Relaxed structures from a DFT study of Si2Cl6 adsorbed on amorphous SiO2 with 4.1 Si-CH3 per nm²

They can include metastable forms and reference structures, such as a clean host or a free molecule. Learned potentials proposed many of the starting structures, and made any amorphous part.

A slab (C6Cl6H24O54Si31), relaxed in r2SCAN+rVV10 with the first 34 atoms held:
121
Lattice="12.0481 0 0 -0.1842 12.0409 0 0 0 32" pbc="T T F"
H 6.495 8.504 5
H 1.397 2.37 5.221
H 5.891 4.253 5.189
H 11.44 11.547 5.236
O 0.269 11.591 5.618
O 0.771 2.226 5.933
O 8.161 3.645 6.092
H 10.633 4.226 6.212
Si 6.606 3.958 6.436
Si 6.571 8.685 6.449
Si 0.771 0.764 6.654
O 7.192 10.182 6.744
H 2.94 4.14 6.884
Si 9.444 3.98 7.027
O 5.941 2.668 7.147
O 7.549 7.546 7.092
O 5.076 8.57 7.086
O 2.237 0.405 7.21
O 6.488 5.182 7.481
O 9.145 0.083 7.704
O 11.695 0.874 7.784
O 9.067 5.368 7.81
O 3.884 10.753 7.875
O 9.703 2.679 7.951
Si 7.654 6.183 7.968
Si 7.948 10.878 8
Si 3.326 0.06 8.346
Si 10.2 1.178 8.301
Si 4.285 9.267 8.312
O 8.806 9.659 8.647
O 2.967 8.441 8.835
O 6.863 11.426 9.101
O 5.329 9.28 9.562
O 2.308 11.819 9.685
Si 2.998 4.305 8.335
O 2.993 5.899 8.479
O 4.469 1.165 8.659
Si 5.357 2.518 8.665
O 4.367 3.744 8.985
O 1.781 3.629 9.173
O 7.334 6.454 9.528
Si 2.852 7.03 9.594
O 6.516 2.624 9.811
O 10.337 1.084 9.9
Si 9.224 9.486 10.203
O 1.424 6.813 10.337
O 10.704 10.05 10.431
O 11.712 3.27 10.585
O 4.148 7.031 10.584
Si 1.282 3.339 10.69
O 9.048 7.975 10.715
Si 7.105 11.456 10.712
O 9.021 3.141 10.816
Si 10.443 2.331 10.932
Si 4.986 8.398 10.917
Si 7.575 2.409 11.021
Si 7.71 7.087 10.964
Si 2.028 0.32 11.131
O 7.926 0.841 11.06
O 8.203 10.355 11.093
O 1.978 1.955 11.219
O 0.343 11.855 11.36
O 6.428 7.958 11.512
O 1.659 4.593 11.685
Si 11.459 10.606 11.745
O 5.886 11.227 11.749
Si 1.174 6.155 11.805
O 3.982 9.252 11.854
O 8.072 5.992 12.073
O 0.333 9.353 12.185
O 2.8 11.669 12.245
O 10.736 1.765 12.404
O 11.723 6.21 12.438
O 7.058 2.727 12.531
O 1.958 7.201 12.795
Si 3.387 10.312 12.93
O 10.412 11.185 12.858
H 10.407 4.324 13.145
H 8.939 3.44 13.286
Si 1.166 8.549 13.317
Si 5.992 11.202 13.412
Si 10.317 0.643 13.497
Si 8.578 5.837 13.625
C 9.496 4.24 13.739
H 7.087 9.079 13.723
H 8.308 10.341 13.715
O 8.755 0.956 13.834
O 6.204 0.686 13.929
Si 7.355 1.812 13.887
O 2.268 9.583 13.853
Si 11.332 6.649 14.002
O 9.739 6.951 14.007
O 4.56 10.674 13.952
C 7.306 10.095 14.055
O 0.067 8.044 14.386
H 6.303 5.426 14.453
H 6.752 7.122 14.612
C 7.118 6.099 14.725
H 0.348 0.682 14.78
Cl 3.003 2.424 14.833
H 9.774 3.963 14.753
H -0.027 4.39 14.824
C 11.337 0.815 15.012
H 7.284 10.109 15.148
C -0.068 5.405 15.214
C 7.16 2.762 15.446
H 11.211 1.803 15.459
H 6.165 3.208 15.47
H 0.947 5.702 15.488
H 7.887 3.546 15.628
H 11.065 0.067 15.76
H 7.356 5.948 15.779
H 11.391 5.393 16.134
H 7.212 2.047 16.27
Cl 2.133 10.943 16.795
Si 2.971 2.381 16.866
Cl 5.297 11.857 17.257
Cl 1.096 2.798 17.549
Cl 4.25 3.787 17.601
Si 3.54 0.266 17.662
Cl 3.268 0.262 19.681

A slab (C6Cl6H24O54Si31), relaxed in r2SCAN+rVV10 with the first 34 atoms held:
121
Lattice="12.0481 0 0 -0.1842 12.0409 0 0 0 32" pbc="T T F"
H 6.495 8.504 5
H 1.397 2.37 5.221
H 5.891 4.253 5.189
H 11.44 11.547 5.236
O 0.269 11.591 5.618
O 0.771 2.226 5.933
O 8.161 3.645 6.092
H 10.633 4.226 6.212
Si 6.606 3.958 6.436
Si 6.571 8.685 6.449
Si 0.771 0.764 6.654
O 7.192 10.182 6.744
H 2.94 4.14 6.884
Si 9.444 3.98 7.027
O 5.941 2.668 7.147
O 7.549 7.546 7.092
O 5.076 8.57 7.086
O 2.237 0.405 7.21
O 6.488 5.182 7.481
O 9.145 0.083 7.704
O 11.695 0.874 7.784
O 9.067 5.368 7.81
O 3.884 10.753 7.875
O 9.703 2.679 7.951
Si 7.654 6.183 7.968
Si 7.948 10.878 8
Si 3.326 0.06 8.346
Si 10.2 1.178 8.301
Si 4.285 9.267 8.312
O 8.806 9.659 8.647
O 2.967 8.441 8.835
O 6.863 11.426 9.101
O 5.329 9.28 9.562
O 2.308 11.819 9.685
Si 2.997 4.305 8.335
O 2.986 5.899 8.479
O 4.468 1.166 8.659
Si 5.356 2.519 8.665
O 4.367 3.747 8.984
O 1.782 3.627 9.174
O 7.334 6.453 9.528
Si 2.85 7.03 9.595
O 6.515 2.625 9.809
O 10.333 1.086 9.901
Si 9.225 9.487 10.204
O 1.423 6.815 10.341
O 10.703 10.051 10.443
O 11.712 3.27 10.582
O 4.15 7.027 10.579
Si 1.283 3.338 10.691
O 9.048 7.976 10.714
Si 7.104 11.455 10.711
O 9.018 3.142 10.818
Si 10.441 2.334 10.932
Si 4.987 8.394 10.915
Si 7.571 2.41 11.022
Si 7.711 7.086 10.963
Si 2.026 0.318 11.131
O 7.918 0.841 11.066
O 8.204 10.357 11.094
O 1.979 1.954 11.221
O 0.339 11.86 11.36
O 6.429 7.956 11.512
O 1.657 4.594 11.686
O 5.883 11.216 11.744
Si 1.172 6.157 11.81
Si 11.456 10.614 11.755
O 3.98 9.242 11.855
O 8.074 5.991 12.072
O 0.332 9.364 12.201
O 2.798 11.655 12.238
O 10.736 1.775 12.405
O 11.723 6.205 12.447
O 7.048 2.733 12.53
O 1.955 7.205 12.799
Si 3.386 10.304 12.929
O 10.412 11.201 12.869
H 10.404 4.317 13.181
H 8.924 3.449 13.289
Si 1.165 8.552 13.328
Si 5.996 11.192 13.405
Si 10.314 0.661 13.505
Si 8.574 5.844 13.627
H 7.107 9.076 13.711
H 8.314 10.349 13.72
O 8.752 0.979 13.841
C 9.481 4.241 13.756
O 6.21 0.677 13.916
Si 7.344 1.819 13.886
O 2.273 9.581 13.863
O 4.563 10.668 13.949
Si 11.329 6.648 14.009
O 9.736 6.956 14.007
C 7.312 10.091 14.051
O 0.067 8.041 14.394
H 6.303 5.427 14.463
H 6.733 7.13 14.585
C 7.11 6.114 14.72
H 0.337 0.706 14.798
H 9.735 3.958 14.775
H -0.048 4.389 14.85
C 11.326 0.84 15.025
Cl 3.199 1.614 14.955
H 7.281 10.1 15.143
C 11.962 5.407 15.233
C 7.119 2.763 15.447
H 11.198 1.828 15.472
H 6.084 3.106 15.507
H 0.927 5.699 15.516
H 7.771 3.616 15.594
H 11.05 0.092 15.771
H 7.35 5.989 15.778
H 11.362 5.406 16.146
H 7.274 2.065 16.273
Si 3.326 0.707 16.77
Cl 1.854 11.183 16.876
Cl 5.212 0.048 17.149
Cl 0.88 2.986 18.005
Cl 4.078 3.868 18.201
Si 2.771 2.311 18.359
Cl 2.871 1.528 20.233

A slab (C6Cl6H24O54Si31), relaxed in r2SCAN+rVV10 with the first 34 atoms held:
121
Lattice="12.0481 0 0 -0.1842 12.0409 0 0 0 32" pbc="T T F"
H 6.495 8.504 5
H 1.397 2.37 5.221
H 5.891 4.253 5.189
H 11.44 11.547 5.236
O 0.269 11.591 5.618
O 0.771 2.226 5.933
O 8.161 3.645 6.092
H 10.633 4.226 6.212
Si 6.606 3.958 6.436
Si 6.571 8.685 6.449
Si 0.771 0.764 6.654
O 7.192 10.182 6.744
H 2.94 4.14 6.884
Si 9.444 3.98 7.027
O 5.941 2.668 7.147
O 7.549 7.546 7.092
O 5.076 8.57 7.086
O 2.237 0.405 7.21
O 6.488 5.182 7.481
O 9.145 0.083 7.704
O 11.695 0.874 7.784
O 9.067 5.368 7.81
O 3.884 10.753 7.875
O 9.703 2.679 7.951
Si 7.654 6.183 7.968
Si 7.948 10.878 8
Si 3.326 0.06 8.346
Si 10.2 1.178 8.301
Si 4.285 9.267 8.312
O 8.806 9.659 8.647
O 2.967 8.441 8.835
O 6.863 11.426 9.101
O 5.329 9.28 9.562
O 2.308 11.819 9.685
Si 2.996 4.306 8.335
O 2.987 5.9 8.479
O 4.468 1.165 8.659
Si 5.356 2.518 8.666
O 4.366 3.745 8.985
O 1.778 3.632 9.174
O 7.332 6.456 9.527
Si 2.849 7.031 9.594
O 6.513 2.622 9.814
O 10.334 1.087 9.902
Si 9.226 9.486 10.203
O 1.423 6.819 10.342
O 10.704 10.053 10.433
O 11.711 3.27 10.589
O 4.149 7.026 10.58
Si 1.281 3.342 10.691
O 9.046 7.975 10.716
Si 7.105 11.453 10.71
O 9.015 3.14 10.824
Si 10.439 2.333 10.935
Si 4.982 8.396 10.914
Si 7.57 2.405 11.027
Si 7.707 7.088 10.963
Si 2.032 0.325 11.132
O 7.921 0.838 11.066
O 8.207 10.356 11.093
O 1.982 1.959 11.216
O 0.343 11.867 11.359
O 6.424 7.957 11.512
O 1.656 4.599 11.686
Si 11.461 10.617 11.743
O 5.885 11.21 11.742
Si 1.171 6.16 11.81
O 3.963 9.245 11.842
O 8.067 5.987 12.068
O 0.347 9.369 12.175
O 2.805 11.671 12.247
O 10.731 1.772 12.409
O 11.719 6.207 12.441
O 7.048 2.718 12.537
O 1.95 7.209 12.804
Si 3.386 10.308 12.925
O 10.415 11.195 12.859
H 10.399 4.314 13.191
H 8.922 3.442 13.307
Si 1.161 8.562 13.317
Si 6.008 11.173 13.402
Si 10.316 0.652 13.505
Si 8.566 5.842 13.624
H 7.135 9.062 13.644
H 8.332 10.342 13.718
C 9.475 4.242 13.765
O 6.211 0.655 13.925
O 8.756 0.968 13.852
Si 7.341 1.802 13.894
O 2.262 9.599 13.861
O 4.578 10.634 13.941
Si 11.319 6.662 13.997
O 9.725 6.959 13.995
C 7.328 10.065 14.027
O 0.043 8.065 14.368
H 6.285 5.45 14.452
H 6.745 7.147 14.576
C 7.103 6.124 14.714
H 0.356 0.697 14.768
H 9.728 3.972 14.789
H -0.057 4.416 14.87
C 11.346 0.812 15.017
H 7.282 10.029 15.118
C 11.963 5.441 15.234
H 11.212 1.784 15.495
C 7.105 2.748 15.452
H 6.071 3.098 15.495
H 0.934 5.738 15.494
H 7.762 3.596 15.608
H 11.095 0.037 15.745
H 7.334 5.997 15.773
Cl 3.082 0.422 16.061
Cl 4.211 8.026 16.104
H 11.376 5.463 16.155
H 7.241 2.048 16.279
Cl 1.243 8.949 17.312
Cl 5.864 11.532 17.291
Si 3.256 9.12 17.525
Si 3.841 11.385 17.499
Cl 3.498 0.112 19.313
Cl 3.81 8.4 19.352

A slab (C6Cl6H24O54Si31), relaxed in r2SCAN+rVV10 with the first 34 atoms held:
121
Lattice="12.0481 0 0 -0.1842 12.0409 0 0 0 32" pbc="T T F"
H 6.495 8.504 5
H 1.397 2.37 5.221
H 5.891 4.253 5.189
H 11.44 11.547 5.236
O 0.269 11.591 5.618
O 0.771 2.226 5.933
O 8.161 3.645 6.092
H 10.633 4.226 6.212
Si 6.606 3.958 6.436
Si 6.571 8.685 6.449
Si 0.771 0.764 6.654
O 7.192 10.182 6.744
H 2.94 4.14 6.884
Si 9.444 3.98 7.027
O 5.941 2.668 7.147
O 7.549 7.546 7.092
O 5.076 8.57 7.086
O 2.237 0.405 7.21
O 6.488 5.182 7.481
O 9.145 0.083 7.704
O 11.695 0.874 7.784
O 9.067 5.368 7.81
O 3.884 10.753 7.875
O 9.703 2.679 7.951
Si 7.654 6.183 7.968
Si 7.948 10.878 8
Si 3.326 0.06 8.346
Si 10.2 1.178 8.301
Si 4.285 9.267 8.312
O 8.806 9.659 8.647
O 2.967 8.441 8.835
O 6.863 11.426 9.101
O 5.329 9.28 9.562
O 2.308 11.819 9.685
Si 2.997 4.305 8.336
O 2.985 5.899 8.479
O 4.468 1.166 8.659
Si 5.356 2.519 8.665
O 4.368 3.747 8.984
O 1.783 3.627 9.176
O 7.334 6.453 9.528
Si 2.85 7.03 9.595
O 6.516 2.624 9.809
O 10.334 1.087 9.901
Si 9.225 9.487 10.204
O 1.424 6.816 10.343
O 10.703 10.051 10.443
O 11.713 3.271 10.583
O 4.151 7.027 10.579
Si 1.283 3.338 10.693
O 9.048 7.975 10.714
Si 7.104 11.455 10.711
O 9.018 3.142 10.819
Si 10.442 2.335 10.932
Si 4.987 8.393 10.915
Si 7.572 2.409 11.022
Si 7.712 7.086 10.963
Si 2.027 0.318 11.131
O 7.92 0.841 11.065
O 8.204 10.356 11.094
O 1.978 1.953 11.223
O 0.341 11.856 11.362
O 6.429 7.956 11.512
O 1.659 4.595 11.687
O 5.884 11.216 11.744
Si 1.174 6.157 11.812
Si 11.456 10.612 11.756
O 3.979 9.24 11.855
O 8.074 5.991 12.072
O 0.329 9.361 12.205
O 2.802 11.654 12.236
O 10.739 1.774 12.405
O 11.725 6.205 12.448
O 7.047 2.731 12.529
O 1.956 7.205 12.801
Si 3.388 10.303 12.93
O 10.412 11.2 12.869
H 10.403 4.317 13.177
H 8.922 3.451 13.285
Si 1.165 8.551 13.331
Si 5.998 11.19 13.405
Si 10.315 0.661 13.505
Si 8.576 5.844 13.627
H 7.112 9.075 13.703
H 8.317 10.351 13.727
O 8.753 0.978 13.839
C 9.481 4.241 13.754
O 6.212 0.674 13.919
Si 7.344 1.817 13.886
O 2.271 9.585 13.865
O 4.565 10.664 13.949
Si 11.33 6.648 14.01
O 9.737 6.957 14.006
C 7.313 10.089 14.05
O 0.069 8.039 14.398
H 6.303 5.43 14.46
H 6.737 7.133 14.587
C 7.111 6.116 14.72
H 0.334 0.693 14.804
H 9.737 3.954 14.772
H -0.043 4.388 14.844
Cl 3.175 1.589 14.905
C 11.323 0.843 15.026
H 7.275 10.09 15.143
C 11.957 5.404 15.233
C 7.126 2.763 15.447
H 11.206 1.838 15.46
H 6.088 3.096 15.516
H 0.917 5.7 15.528
H 7.771 3.623 15.584
H 11.036 0.108 15.779
H 7.35 5.986 15.777
H 11.347 5.392 16.139
H 7.297 2.069 16.273
Si 3.312 0.77 16.76
Cl 1.838 11.256 16.949
Cl 5.198 0.119 17.154
Cl 3.968 4.074 17.868
Cl 0.826 2.999 17.995
Si 2.776 2.466 18.259
Cl 3.06 1.864 20.18
